Relaxed structures from a DFT study of a free-standing 1.14 nm thick (001) film of TaP (I41md); 8 atomic layers, unlike faces with the top one Ta-terminated

They can include metastable forms, forms that only their symmetry keeps from distorting, and reference structures, such as a clean host or a free molecule. Many lattices were held, and may come from another functional.

A film (4 P and 4 Ta atoms), relaxed in PBEsol:
8
Lattice="3.3248 0 0 0 3.3248 0 0 0 24.5" pbc="T T F"
P 1.662 0 7.561
Ta 0 1.662 8.491
P 0 0 10.384
Ta 1.662 1.662 11.332
P 0 1.662 13.205
Ta 1.662 0 14.141
P 1.662 1.662 16.041
Ta 0 0 16.845

A film (4 P and 4 Ta atoms), relaxed in r2SCAN:
8
Lattice="3.3248 0 0 0 3.3248 0 0 0 24.5" pbc="T T F"
P 1.662 0 7.482
Ta 0 1.662 8.446
P 0 0 10.355
Ta 1.662 1.662 11.328
P 0 1.662 13.216
Ta 1.662 0 14.178
P 1.662 1.662 16.098
Ta 0 0 16.896

A film (4 P and 4 Ta atoms, net moment 1.4 μB), relaxed in r2SCAN:
8
Lattice="3.3248 0 0 0 3.3248 0 0 0 24.5" pbc="T T F"
P 1.662 0 7.483
Ta 0 1.662 8.445
P 0 0 10.354
Ta 1.662 1.662 11.324
P 0 1.662 13.218
Ta 1.662 0 14.183
P 1.662 1.662 16.116
Ta 0 0 16.878
